Relaxed structures: F-43m AlAs(111)A on I4/mcm TlInSe2(100)

8 cells of AlAs(111)A on 2 of TlInSe2(100), with [10-1] along [010]; the film is strained by +0.7% and −1.1% in the plane and +0.1% along its normal. The learned potential PET-MAD placed the film on the substrate, for up to three pairs of terminations. DFT then relaxed up to 6 Å on each side of the interface, with the rest of the substrate held and the rest of the film rigid, and the same atoms of each slab alone.

The interface (56 Al, 56 As, 24 In, 48 Se and 24 Tl atoms), relaxed in r2SCAN+rVV10:
208
Lattice="0 8.0701 0 -13.7324 0 0 0 0 60.48" pbc="T T F"
Se -10.309 6.632 7.05
Se -3.443 6.632 7.05
Se -6.873 1.442 7.051
Se -0.007 1.442 7.051
In -12.021 0.009 8.35
In -5.154 0.009 8.35
In -8.588 8.065 8.346
In -1.722 8.065 8.346
Tl -8.588 4.011 8.534
Tl -1.722 4.011 8.534
Tl -12.021 4.059 8.537
Tl -5.155 4.059 8.537
Se -10.299 1.412 9.789
Se -3.433 1.412 9.789
Se -6.868 6.66 9.787
Se -0.002 6.66 9.787
Se -6.866 2.636 11.058
Se 0 2.636 11.058
Se -10.299 5.432 11.057
Se -3.433 5.432 11.057
Tl -12.016 0 12.451
Tl -8.583 0 12.451
Tl -5.15 0 12.451
Tl -1.716 0 12.451
In -12.016 4.035 12.451
In -8.583 4.035 12.451
In -5.15 4.035 12.451
In -1.716 4.035 12.451
Se -10.299 2.634 13.852
Se -3.433 2.634 13.852
Se -6.866 5.436 13.852
Se 0 5.436 13.852
Se -6.866 1.401 15.085
Se 0 1.401 15.085
Se -10.299 6.669 15.085
Se -3.433 6.669 15.085
In -12.016 0 16.486
In -8.583 0 16.486
In -5.15 0 16.486
In -1.716 0 16.486
Tl -12.016 4.035 16.486
Tl -8.583 4.035 16.486
Tl -5.15 4.035 16.486
Tl -1.716 4.035 16.486
Se -10.299 1.401 17.887
Se -3.433 1.401 17.887
Se -6.866 6.669 17.887
Se 0 6.669 17.887
Se -6.866 2.634 19.12
Se 0 2.634 19.12
Se -10.299 5.436 19.12
Se -3.433 5.436 19.12
Tl -12.016 0 20.521
Tl -8.583 0 20.521
Tl -5.15 0 20.521
Tl -1.716 0 20.521
In -12.016 4.035 20.521
In -8.583 4.035 20.521
In -5.15 4.035 20.521
In -1.716 4.035 20.521
Se -10.299 2.634 21.922
Se -3.433 2.634 21.922
Se -6.866 5.436 21.922
Se 0 5.436 21.922
Se -6.866 1.401 23.155
Se 0 1.401 23.155
Se -10.299 6.669 23.155
Se -3.433 6.669 23.155
In -12.016 0 24.556
In -8.583 0 24.556
In -5.15 0 24.556
In -1.716 0 24.556
Tl -12.016 4.035 24.556
Tl -8.583 4.035 24.556
Tl -5.15 4.035 24.556
Tl -1.716 4.035 24.556
Se 0 6.573 25.837
Se -10.255 1.476 25.905
Se -3.439 1.353 26.019
Se -6.898 6.701 25.982
Se -3.412 5.281 26.955
Se -0.045 2.997 27.287
Se -10.264 5.513 27.316
Se -6.747 3.015 27.536
Tl -12.361 0.362 27.991
Tl -1.777 0.036 28.511
Tl -8.829 0.122 28.492
Tl -5.378 0.19 28.595
In -12.041 4.222 28.683
In -8.616 4.166 28.81
In -1.866 4.354 28.983
In -5.035 4.597 28.957
Se -3.651 2.505 30.121
Se -10.343 2.697 30.179
Se -13.565 5.645 30.24
As -3.476 6.503 30.171
Se -7.145 5.718 30.311
As -11.853 7.731 30.792
Al -3.337 2.902 32.483
Al -3.341 6.867 32.517
Al -13.336 0.693 32.553
Al -10.247 3.012 32.621
Al -13.646 4.971 32.614
Al -6.755 5.083 32.616
Al -10.449 7.16 32.695
Al -6.757 0.94 33.122
As -0.968 2.817 33.207
As -4.398 0.873 33.434
As -7.911 3.04 33.36
As -4.464 4.897 33.436
As -8.04 7.009 33.449
As -1.056 6.974 33.446
As -11.343 5.009 33.462
As -11.264 1.119 33.728
Al -1.021 2.944 35.784
Al -4.448 0.941 35.918
Al -7.898 2.975 35.901
Al -11.328 4.97 35.914
Al -4.46 4.969 35.897
Al -7.909 7.002 35.932
Al -1.036 7 35.896
Al -11.326 0.966 36.08
As -9.025 0.946 36.732
As -2.159 0.946 36.732
As -12.459 2.963 36.732
As -5.592 2.963 36.732
As -9.025 4.981 36.732
As -2.159 4.981 36.732
As -12.459 6.999 36.732
As -5.592 6.999 36.732
Al -9.037 0.946 39.187
Al -2.171 0.946 39.187
Al -12.471 2.963 39.187
Al -5.604 2.963 39.187
Al -9.037 4.981 39.187
Al -2.171 4.981 39.187
Al -12.471 6.998 39.187
Al -5.604 6.998 39.187
As -13.603 0.946 40.009
As -6.737 0.946 40.009
As -10.17 2.963 40.009
As -3.304 2.963 40.009
As -13.603 4.981 40.009
As -6.737 4.981 40.009
As -10.17 6.999 40.009
As -3.304 6.999 40.009
Al -13.615 0.946 42.464
Al -6.749 0.946 42.464
Al -10.182 2.963 42.464
Al -3.316 2.963 42.464
Al -13.615 4.981 42.464
Al -6.749 4.981 42.464
Al -10.182 6.998 42.464
Al -3.316 6.998 42.464
As -11.314 0.946 43.286
As -4.448 0.946 43.286
As -7.881 2.963 43.286
As -1.015 2.963 43.286
As -11.314 4.981 43.286
As -4.448 4.981 43.286
As -7.881 6.999 43.286
As -1.015 6.999 43.286
Al -11.326 0.946 45.74
Al -4.46 0.946 45.74
Al -7.893 2.963 45.74
Al -1.027 2.963 45.74
Al -11.326 4.981 45.74
Al -4.46 4.981 45.74
Al -7.893 6.998 45.74
Al -1.027 6.998 45.74
As -9.025 0.946 46.563
As -2.159 0.946 46.563
As -12.459 2.963 46.563
As -5.592 2.963 46.563
As -9.025 4.981 46.563
As -2.159 4.981 46.563
As -12.459 6.999 46.563
As -5.592 6.999 46.563
Al -9.017 0.953 49.018
Al -2.137 0.953 49.025
Al -12.461 2.955 49.024
Al -5.596 2.985 49.024
Al -9.003 4.988 49.025
Al -2.151 4.988 49.018
Al -12.462 7.02 49.024
Al -5.595 6.99 49.024
As -13.582 0.952 49.816
As -6.692 0.952 49.844
As -10.159 2.988 49.843
As -3.294 2.955 49.841
As -13.559 4.987 49.844
As -6.716 4.987 49.816
As -10.16 6.99 49.841
As -3.293 7.023 49.843
Al -9.892 2.531 52.249
Al -3.026 3.416 52.243
Al -3.026 6.566 52.249
Al -9.893 7.451 52.243
Al -13.572 0.958 52.276
Al -7.198 0.957 52.254
Al -6.706 4.993 52.276
Al -0.331 4.992 52.254
As -11.329 0.955 53.334
As -0.944 2.928 53.327
As -7.809 3.02 53.325
As -4.463 4.99 53.334
As -7.81 6.963 53.327
As -0.943 7.055 53.325

The strained slab of F-43m AlAs(111)A alone (56 Al and 56 As atoms), relaxed in r2SCAN+rVV10:
112
Lattice="0 8.0701 0 -13.7324 0 0 0 0 35.84" pbc="T T F"
As -12.385 6.966 6.682
As -5.518 6.965 6.681
Al -13.44 0.539 8.307
Al -6.574 0.539 8.306
Al -13.44 5.323 8.307
Al -6.575 5.322 8.307
Al -10.539 6.966 8.394
Al -3.674 6.966 8.394
As -7.62 2.931 8.906
As -0.756 2.931 8.906
Al -10.006 2.931 8.987
Al -3.141 2.931 8.987
As -8.128 6.967 9.249
As -1.262 6.966 9.249
As -11.287 0.972 9.405
As -4.422 0.972 9.405
As -11.287 4.89 9.405
As -4.422 4.891 9.405
Al -7.809 2.933 11.573
Al -0.943 2.933 11.572
Al -7.887 6.968 11.692
Al -1.021 6.968 11.692
Al -11.266 0.923 11.814
Al -4.4 0.923 11.814
Al -11.266 4.943 11.814
Al -4.4 4.943 11.814
As -8.972 0.916 12.55
As -2.106 0.916 12.55
As -12.405 2.933 12.55
As -5.539 2.933 12.55
As -8.972 4.951 12.55
As -2.106 4.951 12.55
As -12.405 6.968 12.55
As -5.539 6.968 12.55
Al -8.984 0.915 15.005
Al -2.118 0.915 15.005
Al -12.417 2.933 15.005
Al -5.551 2.933 15.005
Al -8.984 4.95 15.005
Al -2.118 4.95 15.005
Al -12.417 6.968 15.005
Al -5.551 6.968 15.005
As -13.55 0.916 15.827
As -6.684 0.916 15.827
As -10.117 2.933 15.827
As -3.251 2.933 15.827
As -13.55 4.951 15.827
As -6.684 4.951 15.827
As -10.117 6.968 15.827
As -3.251 6.968 15.827
Al -13.562 0.915 18.281
Al -6.696 0.915 18.281
Al -10.129 2.933 18.281
Al -3.263 2.933 18.281
Al -13.562 4.95 18.281
Al -6.696 4.95 18.281
Al -10.129 6.968 18.281
Al -3.263 6.968 18.281
As -11.261 0.916 19.104
As -4.395 0.916 19.104
As -7.828 2.933 19.104
As -0.962 2.933 19.104
As -11.261 4.951 19.104
As -4.395 4.951 19.104
As -7.828 6.968 19.104
As -0.962 6.968 19.104
Al -11.273 0.915 21.558
Al -4.407 0.915 21.558
Al -7.84 2.933 21.558
Al -0.974 2.933 21.558
Al -11.273 4.95 21.558
Al -4.407 4.95 21.558
Al -7.84 6.968 21.558
Al -0.974 6.968 21.558
As -8.972 0.916 22.38
As -2.106 0.916 22.38
As -12.405 2.933 22.38
As -5.539 2.933 22.38
As -8.972 4.951 22.38
As -2.106 4.951 22.38
As -12.405 6.968 22.38
As -5.539 6.968 22.38
Al -8.963 0.923 24.836
Al -2.084 0.923 24.843
Al -12.408 2.924 24.841
Al -5.543 2.954 24.841
Al -8.95 4.958 24.843
Al -2.097 4.958 24.836
Al -12.409 6.989 24.841
Al -5.542 6.959 24.841
As -13.529 0.922 25.634
As -6.662 4.957 25.634
As -6.639 0.922 25.661
As -3.241 2.924 25.659
As -10.106 2.958 25.661
As -13.505 4.957 25.661
As -10.107 6.959 25.659
As -3.24 6.992 25.661
Al -13.519 0.928 28.094
Al -7.144 0.926 28.071
Al -9.839 2.501 28.066
Al -2.973 3.386 28.061
Al -6.653 4.963 28.094
Al -0.278 4.962 28.071
Al -2.973 6.536 28.066
Al -9.839 7.421 28.061
As -0.891 2.897 29.145
As -7.756 2.989 29.143
As -7.757 6.932 29.145
As -0.89 7.024 29.143
As -11.276 0.924 29.152
As -4.409 4.959 29.152

The interface (56 Al, 56 As, 24 In, 48 Se and 24 Tl atoms), relaxed in r2SCAN+rVV10:
208
Lattice="0 8.0701 0 -13.7324 0 0 0 0 60.48" pbc="T T F"
Se -6.873 1.442 7.031
Se -0.007 1.442 7.031
Se -10.309 6.632 7.029
Se -3.443 6.632 7.029
In -12.021 0.009 8.329
In -5.154 0.009 8.329
In -8.588 8.065 8.325
In -1.722 8.065 8.325
Tl -8.588 4.011 8.514
Tl -1.722 4.011 8.514
Tl -12.021 4.059 8.516
Tl -5.155 4.059 8.516
Se -10.299 1.412 9.768
Se -3.433 1.412 9.768
Se -6.868 6.66 9.767
Se -0.002 6.66 9.767
Se -6.866 2.636 11.037
Se 0 2.636 11.037
Se -10.299 5.432 11.037
Se -3.433 5.432 11.037
Tl -12.016 0 12.43
Tl -8.583 0 12.43
Tl -5.15 0 12.43
Tl -1.716 0 12.43
In -12.016 4.035 12.43
In -8.583 4.035 12.43
In -5.15 4.035 12.43
In -1.716 4.035 12.43
Se -10.299 2.634 13.831
Se -3.433 2.634 13.831
Se -6.866 5.436 13.831
Se 0 5.436 13.831
Se -6.866 1.401 15.064
Se 0 1.401 15.064
Se -10.299 6.669 15.064
Se -3.433 6.669 15.064
In -12.016 0 16.465
In -8.583 0 16.465
In -5.15 0 16.465
In -1.716 0 16.465
Tl -12.016 4.035 16.465
Tl -8.583 4.035 16.465
Tl -5.15 4.035 16.465
Tl -1.716 4.035 16.465
Se -10.299 1.401 17.866
Se -3.433 1.401 17.866
Se -6.866 6.669 17.866
Se 0 6.669 17.866
Se -6.866 2.634 19.099
Se 0 2.634 19.099
Se -10.299 5.436 19.099
Se -3.433 5.436 19.099
Tl -12.016 0 20.5
Tl -8.583 0 20.5
Tl -5.15 0 20.5
Tl -1.716 0 20.5
In -12.016 4.035 20.5
In -8.583 4.035 20.5
In -5.15 4.035 20.5
In -1.716 4.035 20.5
Se -10.299 2.634 21.901
Se -3.433 2.634 21.901
Se -6.866 5.436 21.901
Se 0 5.436 21.901
Se -6.866 1.401 23.134
Se 0 1.401 23.134
Se -10.299 6.669 23.134
Se -3.433 6.669 23.134
In -12.016 0 24.535
In -8.583 0 24.535
In -5.15 0 24.535
In -1.716 0 24.535
Tl -12.016 4.035 24.535
Tl -8.583 4.035 24.535
Tl -5.15 4.035 24.535
Tl -1.716 4.035 24.535
Se -10.297 1.369 25.971
Se -3.435 1.368 25.971
Se -6.865 6.705 25.975
Se 0 6.684 25.958
Se 0.001 2.563 27.139
Se -10.265 5.49 27.132
Se -3.455 5.47 27.15
Se -6.869 2.566 27.183
In -5.129 3.998 28.527
In -12.042 4.077 28.477
In -8.575 4.051 28.513
In -1.653 4.097 28.507
Tl -5.103 0.018 28.61
Tl -11.994 8 28.55
Tl -1.654 7.958 28.57
Tl -8.551 0.034 28.716
Se -10.309 2.631 29.825
Se -3.361 2.597 29.82
Se -6.837 5.471 29.836
Se -13.691 5.473 29.866
Al -3.401 2.893 32.377
Al -10.259 3.119 32.366
Al -7.074 5.059 32.39
As -4.898 1.005 32.714
Al -0.233 1.006 32.722
As -7.899 2.816 32.706
As -1.038 3.242 32.73
As -11.738 5.003 32.734
As -1.073 6.836 32.722
Al -10.288 6.888 32.707
Al -3.434 7.194 32.702
As -7.948 7.309 32.697
As -11.505 0.974 32.794
As -4.616 5.037 32.788
Al -8.045 3.025 35.149
Al -4.639 0.993 35.184
Al -1.182 3.015 35.188
Al -11.475 5.017 35.191
Al -1.186 7.043 35.216
Al -8.056 7.073 35.176
Al -11.479 0.995 35.303
Al -4.624 5.021 35.277
As -9.171 5.041 36.049
As -9.164 1.016 36.062
As -2.327 0.998 36.054
As -12.622 3.02 36.068
As -5.761 3.002 36.062
As -2.311 5.025 36.063
As -12.616 7.03 36.065
As -5.76 7.051 36.058
Al -9.178 0.996 38.512
Al -2.311 0.996 38.512
Al -12.611 3.014 38.512
Al -5.744 3.014 38.512
Al -9.178 5.031 38.512
Al -2.311 5.031 38.512
Al -12.611 7.049 38.512
Al -5.744 7.049 38.512
As -6.877 0.997 39.334
As -0.011 0.997 39.334
As -10.31 3.014 39.334
As -3.444 3.014 39.334
As -6.877 5.032 39.334
As -0.011 5.032 39.334
As -10.31 7.049 39.334
As -3.444 7.049 39.334
Al -6.889 0.996 41.789
Al -0.023 0.996 41.789
Al -10.322 3.014 41.789
Al -3.456 3.014 41.789
Al -6.889 5.031 41.789
Al -0.023 5.031 41.789
Al -10.322 7.049 41.789
Al -3.456 7.049 41.789
As -11.454 0.997 42.611
As -4.588 0.997 42.611
As -8.021 3.014 42.611
As -1.155 3.014 42.611
As -11.454 5.032 42.611
As -4.588 5.032 42.611
As -8.021 7.049 42.611
As -1.155 7.049 42.611
Al -11.466 0.996 45.065
Al -4.6 0.996 45.065
Al -8.033 3.014 45.065
Al -1.167 3.014 45.065
Al -11.466 5.031 45.065
Al -4.6 5.031 45.065
Al -8.033 7.049 45.065
Al -1.167 7.049 45.065
As -9.165 0.997 45.888
As -2.299 0.997 45.888
As -12.598 3.014 45.888
As -5.732 3.014 45.888
As -9.165 5.032 45.888
As -2.299 5.032 45.888
As -12.598 7.049 45.888
As -5.732 7.049 45.888
Al -9.178 0.996 48.342
Al -2.311 0.996 48.342
Al -12.611 3.014 48.342
Al -5.744 3.014 48.342
Al -9.178 5.031 48.342
Al -2.311 5.031 48.342
Al -12.611 7.049 48.342
Al -5.744 7.049 48.342
As -6.867 0.996 49.094
As -10.309 3.018 49.096
As -3.444 3.008 49.093
As -0.001 5.031 49.094
As -10.31 7.043 49.093
As -3.443 7.053 49.096
As -0.011 0.999 49.327
As -6.878 5.034 49.327
Al -6.678 0.998 51.517
Al -3.509 2.865 51.521
Al -10.382 3.164 51.522
Al -13.544 5.032 51.517
Al -10.375 6.9 51.521
Al -3.515 7.2 51.522
Al -0.005 1.006 51.906
Al -6.871 5.042 51.906
As -11.321 0.994 52.397
As -8.046 2.917 52.407
As -1.182 3.127 52.419
As -4.455 5.029 52.397
As -1.18 6.952 52.407
As -8.048 7.162 52.419
As -4.554 0.999 52.645
As -11.42 5.034 52.645
Al -9.138 1.008 53.411
Al -2.272 5.043 53.411

The strained slab of F-43m AlAs(111)A alone (56 Al and 56 As atoms), relaxed in r2SCAN+rVV10:
112
Lattice="0 8.0701 0 -13.7324 0 0 0 0 34.56" pbc="T T F"
As -4.893 0.989 6.945
Al -0.23 0.99 6.921
As -7.91 2.774 6.935
Al -3.396 2.854 6.919
Al -10.262 3.158 6.918
As -1.044 3.24 6.934
As -11.759 5.023 6.945
Al -7.096 5.024 6.921
As -1.043 6.81 6.935
Al -10.262 6.888 6.918
Al -3.396 7.194 6.918
As -7.91 7.274 6.934
As -11.485 0.988 7.004
As -4.619 5.024 7.004
Al -4.611 0.991 9.416
Al -8.033 3.002 9.411
Al -1.166 3.016 9.411
Al -11.477 5.026 9.416
Al -1.166 7.037 9.411
Al -8.032 7.051 9.411
Al -11.47 0.991 9.517
Al -4.603 5.026 9.517
As -9.154 0.991 10.295
As -2.3 0.992 10.287
As -12.606 3.019 10.296
As -5.74 2.999 10.296
As -9.166 5.027 10.287
As -2.288 5.027 10.295
As -12.606 7.034 10.296
As -5.74 7.054 10.296
Al -9.154 0.994 12.746
Al -2.288 0.994 12.746
Al -12.588 3.012 12.746
Al -5.721 3.012 12.746
Al -9.154 5.029 12.746
Al -2.288 5.029 12.746
Al -12.588 7.047 12.746
Al -5.721 7.047 12.746
As -13.72 0.995 13.568
As -6.854 0.995 13.568
As -10.287 3.012 13.568
As -3.421 3.012 13.568
As -13.72 5.03 13.568
As -6.854 5.03 13.568
As -10.287 7.047 13.568
As -3.421 7.047 13.568
Al -6.866 0.994 16.022
Al 0 0.994 16.022
Al -10.299 3.012 16.022
Al -3.433 3.012 16.022
Al -6.866 5.029 16.022
Al 0 5.029 16.022
Al -10.299 7.047 16.022
Al -3.433 7.047 16.022
As -11.431 0.995 16.845
As -4.565 0.995 16.845
As -7.998 3.012 16.845
As -1.132 3.012 16.845
As -11.431 5.03 16.845
As -4.565 5.03 16.845
As -7.998 7.047 16.845
As -1.132 7.047 16.845
Al -11.443 0.994 19.299
Al -4.577 0.994 19.299
Al -8.01 3.012 19.299
Al -1.144 3.012 19.299
Al -11.443 5.029 19.299
Al -4.577 5.029 19.299
Al -8.01 7.047 19.299
Al -1.144 7.047 19.299
As -9.142 0.995 20.121
As -2.276 0.995 20.121
As -12.575 3.012 20.121
As -5.709 3.012 20.121
As -9.142 5.03 20.121
As -2.276 5.03 20.121
As -12.575 7.047 20.121
As -5.709 7.047 20.121
Al -9.154 0.994 22.576
Al -2.288 0.994 22.576
Al -12.588 3.012 22.576
Al -5.721 3.012 22.576
Al -9.154 5.029 22.576
Al -2.288 5.029 22.576
Al -12.588 7.047 22.576
Al -5.721 7.047 22.576
As -6.844 0.994 23.327
As -10.286 3.016 23.33
As -3.421 3.006 23.327
As -13.71 5.029 23.327
As -10.287 7.041 23.327
As -3.42 7.051 23.33
As -13.721 0.997 23.561
As -6.855 5.032 23.561
Al -6.654 0.995 25.75
Al -3.486 2.863 25.755
Al -10.358 3.162 25.756
Al -13.521 5.03 25.75
Al -10.352 6.898 25.755
Al -3.492 7.198 25.756
Al -13.714 1.004 26.14
Al -6.848 5.039 26.14
As -11.298 0.992 26.63
As -8.023 2.915 26.641
As -4.432 5.027 26.63
As -1.157 6.95 26.641
As -1.159 3.125 26.653
As -8.025 7.16 26.653
As -4.531 0.997 26.878
As -11.397 5.032 26.878
Al -9.115 1.006 27.645
Al -2.249 5.041 27.645
